Relaxed point defects in CaCdO2 (R-3m)

Each is one defect in a periodic cell, named by the atoms that it adds and removes. Nearby atoms may have rearranged, and its site needn't be the most stable one. Unless it was free, the lattice is the bulk crystal's, which may come from another functional.

One O vacancy (Ca15Cd15O29), relaxed in r2SCAN:
59
Lattice="-3.3815 -7.8092 5.3821 8.4537 0.9762 5.3821 -25.3612 -0.9762 -5.3821" pbc="T T T"
Cd -20.325 -1.963 -2.678
O -18.607 -0.981 -1.357
O -15.21 -0.979 -1.357
O -23.684 -3.906 -1.312
O -20.298 -3.909 -1.331
O -11.822 -0.969 -1.311
Ca -23.678 -5.86 0.002
Ca -20.293 -5.865 -0.002
Ca -18.604 -2.928 0.001
Ca -15.21 -2.922 0.003
Ca -11.833 -2.93 0.011
Ca -16.91 -0.007 -0.017
Ca -13.544 -0.006 0.003
Ca -3.362 -0.002 0.004
O -23.684 -7.804 1.349
O -20.291 -7.833 1.306
O -18.601 -4.889 1.332
O -15.212 -4.875 1.335
O -16.909 -1.992 1.267
O -10.131 -1.948 1.308
O -6.779 -1.945 1.307
O -11.832 -4.901 1.363
O -13.543 -1.941 1.358
O -3.363 -1.938 1.354
Cd -21.981 -6.818 2.704
Cd -18.593 -6.819 2.701
Cd -15.201 -6.832 2.691
Cd -16.906 -3.896 2.686
Cd -13.534 -3.907 2.695
Cd -10.169 -3.932 2.707
Cd -6.75 -3.908 2.706
Cd -3.363 -3.882 2.688
Cd -8.456 -0.985 2.694
Cd -5.033 -0.98 2.704
Cd -11.838 -6.978 2.754
Cd -1.559 -0.904 2.758
Cd 1.564 -0.911 2.754
O -16.903 -5.853 4.045
O -6.765 -5.852 4.047
O -3.382 -5.855 4.033
O -8.457 -2.939 4.031
O -5.062 -2.922 4.048
O -13.535 -5.871 4.07
O -10.139 -5.874 4.073
O -1.678 -2.926 4.068
O 3.369 0.008 4.07
Ca -8.439 -4.866 5.385
Ca -5.062 -4.875 5.392
Ca -1.705 -4.894 5.388
Ca 3.379 -1.95 5.385
Ca -13.606 -7.77 5.456
Ca -10.064 -7.766 5.458
Ca -0.003 -2.044 5.454
O -8.439 -6.824 6.729
O -5.096 -6.814 6.655
O -1.666 -6.821 6.656
O -0.003 -3.92 6.73
O 3.377 -3.904 6.719
Cd -0.016 -5.867 8.08
